Relaxed structures from a DFT study of these cases:
- an O vacancy with added S near the interface of amorphous Al2O3 on amorphous InGaZn4O7
- an O vacancy near the interface of amorphous Al2O3 on amorphous InGaZn4O7

They can include metastable forms and reference structures, such as a clean host or a free molecule. Learned potentials proposed many of the starting structures, and made any amorphous part.

A periodic cell (Al52Ga11In11O154SZn44, charge +1, net moment 1 μB), relaxed in r2SCAN:
273
Lattice="11 0 0 0 11 0 0 0 25.5228" pbc="T T T"
Al 3.627 1.345 0.061
Zn 3.567 4.39 0.06
Zn 0.555 1.326 0.194
O 5.521 3.899 0.19
O 8.561 7.744 0.178
Al 10.682 4.572 0.365
Zn 2.246 6.973 0.403
Zn 10.514 7.898 0.448
Zn 5.092 8.632 0.402
Ga 6.65 0.492 0.526
O 7.003 9.72 0.594
In 7.559 5.81 0.682
O 3.214 8.843 0.806
Zn 8.623 2.29 1.427
O 2.99 5.593 1.449
O 6.014 7.195 1.454
O 3.966 1.845 1.724
O 10.427 1.539 1.826
O 6.888 1.35 2.13
O 7.76 3.971 2.063
O 0.887 7.596 2.09
In 7.758 8.45 2.124
O 10.849 4.46 2.159
In 5.707 3.178 2.278
Zn 4.465 6.495 2.386
Zn 1.355 5.689 2.585
O 8.689 6.593 2.57
Zn 2.374 8.888 2.642
Zn 10.749 10.871 2.773
O 9.56 9.345 2.946
O 1.688 10.664 3.045
Ga 3.062 0.933 3.075
Zn 0.327 2.746 3.165
O 4.844 4.843 3.328
Zn 10.489 7.655 3.51
In 8.945 4.797 3.625
O 3.82 7.9 3.619
O 6.979 9.614 3.655
O 2.154 2.41 3.806
Zn 6.318 0.616 3.864
O 4.409 10.965 3.865
O 5.543 2.478 4.364
O 1.957 5.481 4.447
Zn 5.303 8.919 4.419
Ga 8.68 10.012 4.59
O 10.184 3.333 4.708
In 3.388 3.836 4.678
O 10.299 0.162 4.759
Zn 5.723 5.725 4.817
O 0.932 8.352 4.833
O 9.948 6.286 5.015
Zn 2.624 7.323 5.071
O 7.554 4.997 5.249
Zn 1.018 10.301 5.241
O 7.732 0.455 5.374
O 6.323 7.358 5.559
In 0.371 4.812 5.719
Zn 4.306 0.441 5.758
O 8.897 8.62 5.78
Zn 9.446 1.572 5.885
Ga 8.104 6.837 5.879
In 6.463 3.215 6.139
O 4.669 4.606 6.083
O 2.465 0.185 6.214
O 5.222 9.756 6.174
O 1.857 3.567 6.564
In 10.732 7.925 6.56
O 3.327 7.815 6.808
Zn 6.733 10.798 6.936
O 5.448 1.434 7.037
Zn 1.536 1.638 6.961
O 8.213 2.473 7.141
Zn 5.373 8.195 7.263
O 0.655 9.578 7.342
O 0.593 6.171 7.378
O 10.701 1.492 7.505
Zn 2.665 9.57 7.582
O 8.692 6.824 7.686
Zn 4.709 5.077 7.952
Zn 2.414 6.755 8.127
O 6.29 4.035 8.188
Ga 1.99 3.836 8.435
O 6.774 9.514 8.415
Zn 9.741 2.87 8.53
O 5.579 6.745 8.507
Zn 4.271 1.223 8.575
Zn 10.99 10.879 8.594
O 2.547 2.098 8.762
Zn 7.033 2.342 8.768
Zn 7.3 5.636 8.835
Zn 10.216 5.708 8.844
O 3.898 10.334 8.929
O 3.114 5.151 8.994
O 0.35 3.975 9.231
In 8.439 8.447 9.162
O 8.772 4.479 9.342
O 2.127 8.085 9.452
O 9.477 10.196 9.668
O 5.758 1.381 9.914
O 10.239 7.284 10.019
Zn 5.704 10.185 10.042
O 8.586 2.057 10.073
O 1.144 0.006 10.193
O 7.492 7.056 10.415
Zn 5.518 7.242 10.393
Ga 0.955 7.396 10.684
In 2.843 9.651 10.691
Ga 8.502 0.382 10.805
In 2.131 1.733 10.878
O 3.711 3.164 11.133
Ga 8.418 3.711 11.092
Zn 0.39 4.388 11.238
O 4.72 8.81 11.219
Ga 5.403 2.505 11.332
Zn 3.417 5.116 11.267
O 6.6 3.926 11.37
O 1.596 5.845 11.366
Zn 10.788 10.064 11.368
O 7.137 10.345 11.354
Zn 8.934 6.932 11.736
O 3.429 0.349 11.837
O 9.614 4.986 11.806
O 1.161 8.791 11.899
O 0.595 2.62 11.987
O 4.948 6.158 11.955
O 9.669 0.359 12.232
O 9.417 8.595 12.649
Zn 6.445 5.291 12.823
O 8.471 2.675 12.861
Zn 4.792 7.874 12.989
Zn 7.82 9.623 13.024
O 5.608 1.697 13.12
Ga 10.177 1.963 13.062
Al 4.143 0.532 13.404
S 2.753 4.423 13.64
O 8.033 6.193 13.645
Zn 0.098 8.575 13.589
Zn 9.71 5.231 13.762
O 3.058 7.673 13.93
Ga 7.172 2.435 14.119
O 6.417 8.34 14.118
Zn 1.573 2.532 14.195
Zn 4.446 3.09 14.278
O 0.289 6.729 14.3
O 4.324 10.007 14.326
O 0.186 1.203 14.357
O 3.222 1.541 14.431
O 10.528 3.698 14.431
O 6.245 4.065 14.422
Al 2.066 6.343 14.411
O 7.24 10.703 14.588
O 1.262 9.657 14.786
Al 7.629 7.298 14.988
Al 2.914 9.07 14.986
Al 5.867 9.77 15.261
Al 0.351 10.979 15.534
O 7.832 1.923 15.784
O 9.147 7.737 15.902
O 9.701 10.398 15.946
Al 8.144 0.213 15.991
O 4.294 5.641 16.048
Al 10.777 3.77 16.142
Al 5.935 4.809 16.106
Al 0.062 6.785 16.113
O 1.81 6.05 16.161
O 6.759 6.422 16.22
O 1.54 3.247 16.29
O 4.594 3.221 16.27
Al 3.03 4.336 16.354
O 5.363 0.146 16.588
O 3.201 8.498 16.614
O 10.133 5.393 16.651
O 6.517 8.939 16.715
O 0.899 0.534 17.029
O 7.417 4.181 17.038
Al 9.727 8.986 17.013
O 0.346 8.255 17.111
Al 4.856 1.734 17.197
O 9.878 2.862 17.292
Al 3.49 6.482 17.472
Al 1.61 1.965 17.585
Al 7.974 2.529 17.567
Al 8.606 5.341 17.623
O 7.772 0.084 17.748
Al 6.439 7.467 17.802
Al 1.94 8.695 17.861
O 3.284 1.517 17.986
Al 6.133 10.26 18.011
O 3.092 4.72 18.064
O 6.188 2.338 18.246
O 5.04 6.545 18.437
O 7.8 6.603 18.573
O 2.438 7.24 18.665
O 9.465 9.45 18.703
O 2.212 10.072 18.881
O 1.103 2.921 18.975
O 5.96 8.82 19.072
O 8.787 1.932 19.156
Al 10.213 3.077 19.16
O 9.197 4.586 19.167
Al 8.961 0.17 19.285
Al 3.35 0.347 19.319
O 5.118 0.155 19.356
Al 2.523 4.169 19.621
Al 5.773 3.094 19.766
O 6.465 4.698 20.08
O 1.122 5.313 20.096
Al 5.192 5.928 20.093
Al 10 8.52 20.095
O 3.972 3.072 20.161
Al 8.179 5.638 20.198
O 0.726 8.424 20.179
O 10.686 0.273 20.29
Al 2.005 6.98 20.364
O 9.329 7.011 20.494
Al 1.186 10.156 20.469
Al 5.037 8.641 20.585
O 7.769 10.794 20.579
O 3.576 5.563 20.666
O 2.46 0.424 20.845
Al 6.129 0.341 20.914
O 10.531 3.043 20.993
O 3.309 8.337 21.003
O 5.958 2.071 21.194
O 5.858 7.157 21.196
Al 0.54 4.401 21.46
Al 10.754 1.44 21.711
O 9.538 9.198 21.679
O 5.3 9.977 21.68
Al 4.318 2.608 21.895
O 2.162 3.786 22.042
O 8.367 5.561 22.057
O 1.831 6.647 22.168
Al 9.035 7.306 22.223
Al 8.415 10.48 22.259
O 0.952 10.081 22.4
O 9.238 1.127 22.549
Al 3.284 5.333 22.534
Al 2.36 0.32 22.633
O 3.986 1.135 22.808
O 4.715 4.079 22.844
Al 2.978 8.067 22.779
O 6.84 0.314 23.006
O 1.08 1.623 22.97
O 10.771 4.838 23.001
O 7.629 7.956 23.012
Al 5.977 7.22 23.098
O 4.216 6.823 23.177
O 10.438 7.502 23.314
O 7.549 3.382 23.416
Al 8.947 4.588 23.372
Al 10.62 9.318 23.412
Al 5.073 10.549 23.415
O 3.263 9.837 23.514
Al 7.896 1.663 23.564
Al 0.82 6.36 23.692
Al 1.654 3.267 23.791
O 8.967 9.95 23.93
Al 6.042 4.222 24.026
O 2.279 5.085 24.107
O 5.753 8.86 24.116
O 6.544 5.885 24.224
O 1.942 7.862 24.258
Al 7.7 8.886 24.573
O 3.036 2.735 24.771
Al 2.126 9.566 25.04
O 5.053 0.401 25.107
O 0.403 3.161 25.122
O 0.301 9.541 25.124
O 9.07 4.725 25.154
O 8.014 1.471 25.286
O 2.181 0.322 25.504
O 0.343 6.14 25.456

A periodic cell (Al52Ga11In11O154SZn44), relaxed in r2SCAN:
273
Lattice="11 0 0 0 11 0 0 0 25.5228" pbc="T T T"
Al 3.633 1.348 0.007
Zn 3.541 4.365 0.058
Zn 0.574 1.319 0.231
O 5.493 3.842 0.173
O 8.59 7.739 0.185
Al 10.7 4.553 0.359
Zn 2.231 6.988 0.43
Zn 5.103 8.619 0.414
Ga 6.65 0.485 0.537
Zn 10.53 7.871 0.504
O 7.041 9.722 0.575
In 7.59 5.803 0.7
O 3.22 8.844 0.796
Zn 8.61 2.291 1.434
O 2.988 5.584 1.431
O 6.01 7.185 1.444
O 3.924 1.859 1.673
O 10.416 1.542 1.82
O 6.862 1.359 2.131
O 7.745 3.968 2.063
O 10.855 4.449 2.143
O 0.881 7.585 2.102
In 7.749 8.439 2.132
In 5.679 3.184 2.287
Zn 4.451 6.508 2.399
Zn 1.352 5.672 2.593
O 8.671 6.57 2.554
Zn 2.364 8.914 2.651
Zn 10.737 10.872 2.799
O 9.543 9.347 2.933
O 1.675 10.7 2.887
Ga 3.038 0.954 3.048
Zn 0.311 2.75 3.177
O 4.83 4.86 3.326
Zn 10.481 7.682 3.551
O 3.785 7.912 3.616
O 6.941 9.609 3.621
In 8.913 4.799 3.655
O 2.145 2.429 3.794
O 4.377 10.989 3.839
Zn 6.278 0.642 3.885
O 5.495 2.521 4.375
O 1.942 5.481 4.447
Zn 5.276 8.943 4.434
Ga 8.625 10.031 4.577
O 10.166 3.345 4.703
In 3.386 3.834 4.702
O 10.258 0.174 4.761
Zn 5.704 5.72 4.838
O 0.887 8.377 4.858
O 9.938 6.283 5.007
Zn 2.58 7.329 5.074
O 7.539 5.012 5.284
O 7.668 0.453 5.352
Zn 0.899 10.293 5.357
O 6.306 7.375 5.52
Zn 4.256 0.456 5.744
In 0.354 4.823 5.729
O 8.892 8.619 5.725
Zn 9.396 1.597 5.902
Ga 8.073 6.865 5.891
O 4.624 4.649 6.112
O 2.4 0.202 6.182
In 6.418 3.225 6.203
O 5.151 9.766 6.188
O 1.827 3.591 6.59
In 10.683 7.91 6.609
O 3.222 7.814 6.816
Zn 6.672 10.826 6.943
O 5.369 1.456 7.026
Zn 1.509 1.658 6.984
O 8.161 2.459 7.167
Zn 5.31 8.168 7.223
O 0.555 6.156 7.405
O 0.641 9.551 7.402
O 10.677 1.516 7.539
Zn 2.705 9.617 7.518
O 8.729 6.908 7.689
Zn 4.645 5.093 8.013
O 6.217 4.038 8.226
Zn 2.347 6.801 8.178
Zn 9.679 2.881 8.544
Ga 1.958 3.857 8.468
O 5.546 6.77 8.489
O 6.811 9.635 8.456
Zn 4.238 1.256 8.596
Zn 10.961 10.898 8.613
O 2.5 2.109 8.745
Zn 6.981 2.364 8.832
Zn 7.255 5.647 8.843
Zn 10.188 5.712 8.897
O 3.834 10.359 8.93
O 3.043 5.184 9.079
In 8.414 8.515 9.187
O 0.356 4.014 9.34
O 8.733 4.483 9.335
O 2.216 7.926 9.688
O 9.49 10.219 9.743
O 5.692 1.381 9.953
Zn 5.715 10.254 10.047
O 8.562 2.065 10.105
O 10.295 7.232 10.116
O 1.149 0.016 10.187
Zn 5.479 7.312 10.341
O 7.465 7.093 10.373
In 2.833 9.692 10.709
Ga 8.522 0.417 10.905
In 2.087 1.759 10.872
Ga 0.962 7.376 10.882
O 3.672 3.161 11.037
Ga 8.36 3.699 11.119
O 4.723 8.879 11.221
Zn 0.37 4.429 11.314
Zn 3.418 5.062 11.315
Ga 5.333 2.478 11.416
O 6.54 3.9 11.377
Zn 10.808 10.135 11.401
O 7.116 10.423 11.409
Zn 8.872 6.915 11.71
O 9.566 4.968 11.798
O 3.331 0.416 11.946
O 1.566 5.898 11.893
O 4.912 6.176 11.87
O 0.634 2.674 12.043
O 1.129 8.853 11.975
O 9.737 0.446 12.291
O 9.283 8.639 12.555
Zn 6.307 5.252 12.836
O 8.41 2.67 12.903
Zn 4.69 7.835 12.922
Zn 7.686 9.577 13.02
O 5.579 1.649 13.146
Ga 10.174 2.099 13.126
Al 4.139 0.597 13.482
O 7.974 6.257 13.557
Zn 10.861 8.579 13.573
S 3.142 4.242 13.769
Zn 9.547 5.238 13.764
O 2.936 7.546 13.82
Al 1.874 6.119 13.872
Ga 7.015 2.502 14.123
O 6.291 8.198 14.112
Zn 1.797 2.489 14.176
O 0.148 6.738 14.195
O 4.268 9.91 14.207
O 0.219 1.372 14.415
O 10.506 3.79 14.369
O 6.411 4.193 14.446
O 1.078 9.672 14.63
Al 2.717 9.013 14.695
O 7.162 10.51 14.687
O 3.126 1.178 14.758
Al 7.576 7.259 14.953
Al 5.75 9.567 15.189
Al 0.324 0.04 15.444
O 7.752 1.848 15.794
O 1.787 5.855 15.815
O 8.953 7.959 15.823
Al 8.081 0.143 16.001
Al 0.245 6.688 16.002
Al 10.84 3.844 16.059
Al 3.097 4.403 16.121
Al 5.943 4.742 16.078
O 9.742 10.525 16.055
O 1.569 3.269 16.244
O 4.393 5.763 16.177
Zn 3.129 0.07 16.338
O 4.701 3.327 16.313
O 6.933 6.355 16.323
O 2.981 9.089 16.433
O 5.192 0.19 16.648
O 10.11 5.467 16.583
O 6.08 8.821 16.75
O 1.182 0.515 16.867
O 7.441 4.141 17.046
O 0.362 8.174 17.026
Al 9.761 8.98 16.951
Al 4.958 1.888 17.21
O 9.994 2.865 17.208
Al 1.626 2.061 17.53
Al 8.06 2.551 17.489
Al 8.547 5.416 17.522
Al 3.703 6.205 17.729
O 7.677 10.852 17.727
Al 1.929 8.719 17.806
Al 6.47 7.431 17.86
O 3.318 1.53 17.964
O 3.057 4.603 18.018
Al 6.003 10.19 18.006
O 6.297 2.279 18.303
O 2.579 7.269 18.536
O 5.185 6.435 18.615
O 7.864 6.623 18.648
O 9.546 9.396 18.672
O 2.226 10.093 18.869
O 8.879 1.817 18.993
O 1.134 2.866 18.993
Al 10.243 3.051 19.081
O 9.213 4.539 19.064
O 6.025 8.783 19.139
Al 8.925 0.067 19.217
O 5.093 0.107 19.393
Al 3.35 0.385 19.362
Al 2.56 4.103 19.635
Al 5.866 3.04 19.802
O 1.182 5.318 20.027
O 0.799 8.401 20.092
Al 10.059 8.437 20.055
O 4.033 3.011 20.155
O 6.57 4.619 20.162
Al 8.29 5.579 20.176
O 10.706 0.243 20.289
Al 5.314 5.84 20.259
Al 2.071 6.975 20.307
O 9.511 6.89 20.512
Al 1.192 10.148 20.471
O 3.631 5.519 20.645
Al 5.087 8.583 20.616
O 7.79 10.778 20.566
Al 6.145 0.279 20.921
O 2.463 0.405 20.872
O 10.513 3.06 20.929
O 3.352 8.28 20.972
O 5.999 2.01 21.225
O 5.919 7.129 21.277
Al 0.536 4.427 21.397
O 9.532 9.13 21.613
Al 10.748 1.458 21.659
O 5.326 9.924 21.701
Al 4.365 2.561 21.904
O 2.159 3.784 21.964
O 8.384 5.544 22.05
O 1.852 6.628 22.124
Al 9.07 7.285 22.209
Al 8.467 10.457 22.23
O 0.973 10.025 22.401
O 9.247 1.126 22.519
Al 3.288 5.305 22.517
Al 2.357 0.301 22.665
O 4.003 1.097 22.809
O 4.74 4.058 22.815
Al 3.001 8.031 22.764
O 1.073 1.623 22.911
O 6.876 0.26 23.009
O 10.787 4.807 22.968
O 7.675 7.917 23.047
O 4.234 6.784 23.172
Al 6.009 7.197 23.153
O 10.471 7.477 23.298
O 7.558 3.357 23.412
Al 8.955 4.57 23.368
Al 10.667 9.274 23.441
Al 5.097 10.502 23.425
O 3.292 9.789 23.49
Al 7.909 1.633 23.56
Al 1.634 3.255 23.741
Al 0.846 6.337 23.68
O 9.025 9.929 23.894
Al 6.049 4.191 24.037
O 2.272 5.054 24.059
O 5.774 8.825 24.128
O 6.561 5.847 24.249
O 1.967 7.825 24.239
Al 7.749 8.883 24.578
O 3.042 2.733 24.699
Al 2.148 9.54 25.019
O 5.061 0.376 25.101
O 0.417 3.142 25.104
O 9.088 4.709 25.144
O 0.332 9.493 25.14
O 8.02 1.454 25.285
O 2.183 0.328 25.35
O 0.361 6.119 25.442

A periodic cell (Al52Ga11In11O154SZn44), relaxed in r2SCAN:
273
Lattice="11 0 0 0 11 0 0 0 25.5228" pbc="T T T"
Al 3.627 1.331 0.056
Zn 3.551 4.362 0.065
Zn 0.555 1.304 0.216
O 5.502 3.856 0.192
O 8.573 7.742 0.185
Al 10.69 4.548 0.354
Zn 2.247 6.965 0.407
Zn 5.095 8.626 0.403
Ga 6.65 0.488 0.536
Zn 10.522 7.883 0.464
O 7.018 9.72 0.586
In 7.578 5.807 0.691
O 3.215 8.835 0.804
Zn 8.615 2.291 1.442
O 2.987 5.58 1.445
O 6.012 7.187 1.445
O 3.942 1.851 1.716
O 10.42 1.538 1.833
O 6.872 1.353 2.139
O 7.75 3.968 2.071
O 10.851 4.445 2.144
O 0.878 7.587 2.091
In 7.749 8.443 2.13
In 5.691 3.178 2.288
Zn 4.456 6.504 2.389
Zn 1.345 5.677 2.58
O 8.683 6.579 2.563
Zn 2.362 8.897 2.64
Zn 10.728 10.872 2.794
O 9.544 9.345 2.946
O 1.672 10.672 3.021
Ga 3.047 0.939 3.076
Zn 0.321 2.749 3.173
O 4.838 4.855 3.324
Zn 10.478 7.665 3.521
In 8.927 4.797 3.644
O 3.798 7.905 3.614
O 6.956 9.599 3.641
O 2.146 2.416 3.816
Zn 6.297 0.628 3.882
O 4.396 10.973 3.851
O 5.492 2.51 4.383
O 1.945 5.467 4.44
Zn 5.277 8.941 4.433
Ga 8.643 10.023 4.592
O 10.18 3.346 4.705
In 3.401 3.83 4.683
O 10.272 0.168 4.772
Zn 5.713 5.722 4.823
O 0.906 8.37 4.833
O 9.938 6.29 5.015
Zn 2.592 7.312 5.056
O 7.543 4.997 5.269
Zn 0.982 10.314 5.254
O 7.683 0.449 5.364
O 6.318 7.364 5.526
In 0.362 4.822 5.723
Zn 4.291 0.458 5.751
O 8.889 8.622 5.769
Zn 9.424 1.59 5.9
Ga 8.087 6.851 5.888
O 4.63 4.645 6.104
O 2.434 0.217 6.191
In 6.437 3.227 6.184
O 5.162 9.755 6.197
O 1.83 3.594 6.614
In 10.716 7.944 6.569
O 3.245 7.789 6.799
Zn 6.696 10.79 6.938
O 5.414 1.45 7.04
Zn 1.522 1.653 6.993
O 8.198 2.484 7.153
Zn 5.325 8.148 7.218
O 0.559 6.178 7.389
O 0.658 9.576 7.377
Zn 2.703 9.594 7.503
O 10.698 1.519 7.561
O 8.673 6.849 7.696
Zn 4.659 5.09 7.987
Zn 2.369 6.77 8.148
O 6.227 4.03 8.226
Zn 9.697 2.881 8.543
Ga 1.955 3.853 8.479
O 5.542 6.759 8.508
O 6.829 9.603 8.457
Zn 4.242 1.231 8.573
Zn 10.975 10.885 8.617
O 2.526 2.122 8.794
Zn 7.002 2.339 8.777
Zn 7.261 5.646 8.823
Zn 10.167 5.723 8.829
O 3.844 10.345 8.909
O 3.067 5.172 9.101
In 8.417 8.474 9.208
O 0.351 4.055 9.329
O 8.746 4.484 9.342
O 2.123 8.016 9.553
O 9.493 10.208 9.739
O 5.726 1.359 9.915
O 10.19 7.266 10.039
Zn 5.709 10.21 10.025
O 8.553 2.073 10.113
O 1.141 0.023 10.216
O 7.471 7.066 10.438
Zn 5.506 7.278 10.365
Ga 0.846 7.499 10.722
In 2.831 9.667 10.677
Ga 8.484 0.393 10.844
In 2.113 1.744 10.912
Ga 8.392 3.734 11.084
O 3.712 3.136 11.159
Zn 3.466 5.059 11.209
O 4.714 8.845 11.188
Zn 0.337 4.443 11.304
Ga 5.399 2.449 11.357
O 6.576 3.887 11.399
Zn 10.792 10.182 11.438
O 7.104 10.391 11.4
O 1.519 6.012 11.677
O 3.421 0.348 11.845
Zn 8.865 6.919 11.82
O 9.559 5 11.856
O 4.901 6.163 11.907
O 0.583 2.665 11.982
O 1.1 8.85 11.953
O 9.635 0.445 12.285
O 9.334 8.623 12.65
Zn 6.329 5.254 12.824
Zn 4.796 7.904 12.936
O 8.498 2.798 12.987
O 5.633 1.636 13.129
Ga 10.208 2.03 13.139
Zn 7.738 9.622 13.053
Al 4.132 0.49 13.415
Al 1.843 6.43 13.423
O 7.911 6.164 13.646
S 2.794 4.454 13.734
O 3.015 7.669 13.726
Zn 10.927 8.716 13.677
Zn 9.336 4.912 13.864
O 6.339 8.351 14.098
Ga 7.15 2.386 14.155
Zn 1.618 2.538 14.227
O 0.354 6.877 14.248
O 0.279 1.162 14.306
Zn 4.45 3.055 14.326
O 3.266 1.533 14.44
O 10.629 3.722 14.445
O 6.222 4.035 14.433
O 4.244 9.966 14.35
O 7.189 10.685 14.634
O 1.24 9.653 14.809
Al 2.843 8.934 14.924
Al 7.51 7.297 14.981
Al 5.781 9.776 15.282
Al 0.388 0.012 15.56
O 7.895 1.895 15.809
O 8.872 7.996 15.832
Al 8.138 0.17 16.012
Al 0.15 6.703 16.007
O 9.74 10.462 15.956
Al 0.037 4.061 16.149
Al 5.85 4.784 16.125
O 4.207 5.673 16.086
O 1.66 3.051 16.245
O 6.691 6.397 16.237
O 4.631 3.253 16.311
Al 2.907 4.387 16.339
O 1.343 5.45 16.281
O 9.846 5.575 16.378
O 3.08 8.303 16.541
O 5.36 0.176 16.588
O 6.213 8.873 16.733
O 7.367 4.184 17.023
O 0.298 8.162 17.041
Al 9.711 8.989 16.965
O 0.903 0.469 17.102
Al 4.891 1.757 17.22
O 10.016 3.119 17.233
Al 8.075 2.617 17.497
Al 1.653 1.908 17.585
Al 8.557 5.365 17.558
Al 3.581 6.449 17.574
O 7.758 10.889 17.736
Al 6.432 7.455 17.823
Al 1.885 8.616 17.823
O 3.323 1.474 18.008
Al 6.089 10.21 18.005
O 3.135 4.702 18.084
O 6.263 2.296 18.265
O 5.07 6.54 18.529
O 7.797 6.6 18.577
O 2.421 7.188 18.661
O 9.545 9.416 18.686
O 8.938 1.855 18.938
O 2.235 9.981 18.854
O 1.167 2.897 18.969
Al 10.285 3.11 19.071
O 9.175 4.571 19.116
O 6.039 8.798 19.135
Al 8.987 0.111 19.22
Al 3.358 0.268 19.292
O 5.122 0.104 19.355
Al 2.54 4.129 19.619
Al 5.805 3.066 19.76
O 6.489 4.667 20.1
O 1.131 5.283 20.091
Al 10.017 8.478 20.084
O 4.008 3.061 20.169
Al 8.193 5.616 20.175
Al 5.215 5.885 20.164
O 0.742 8.378 20.184
O 10.71 0.231 20.295
Al 2.016 6.942 20.369
O 9.354 6.969 20.492
Al 1.197 10.109 20.456
Al 5.076 8.603 20.608
O 7.813 10.831 20.562
O 3.583 5.54 20.689
O 2.482 0.358 20.823
Al 6.151 0.307 20.881
O 10.527 3.029 20.932
O 3.341 8.299 21.006
O 5.987 2.034 21.188
O 5.881 7.121 21.244
Al 0.535 4.373 21.447
Al 10.759 1.433 21.668
O 9.528 9.165 21.66
O 5.339 9.953 21.685
Al 4.356 2.577 21.889
O 2.156 3.768 22.034
O 8.367 5.537 22.05
O 1.839 6.625 22.171
Al 9.037 7.282 22.217
Al 8.447 10.485 22.241
O 0.976 10.027 22.398
O 9.259 1.133 22.546
Al 3.283 5.304 22.544
Al 2.371 0.286 22.611
O 3.998 1.105 22.79
O 4.726 4.051 22.846
Al 2.99 8.042 22.781
O 1.091 1.595 22.926
O 6.869 0.29 23.019
O 10.767 4.804 22.991
O 7.645 7.917 23.042
Al 5.988 7.193 23.132
O 4.221 6.793 23.2
O 10.446 7.475 23.302
O 7.549 3.358 23.423
Al 8.941 4.57 23.37
Al 10.637 9.286 23.409
Al 5.093 10.533 23.411
O 3.282 9.814 23.51
Al 7.916 1.642 23.575
Al 0.824 6.336 23.69
Al 1.651 3.232 23.772
O 8.992 9.937 23.912
Al 6.042 4.192 24.042
O 2.273 5.055 24.105
O 5.763 8.843 24.12
O 6.55 5.851 24.246
O 1.949 7.842 24.256
Al 7.721 8.884 24.573
O 3.037 2.711 24.749
Al 2.132 9.55 25.03
O 5.058 0.393 25.106
O 0.403 3.13 25.108
O 0.31 9.517 25.121
O 9.075 4.707 25.151
O 8.026 1.458 25.3
O 2.18 0.307 25.488
O 0.345 6.12 25.451
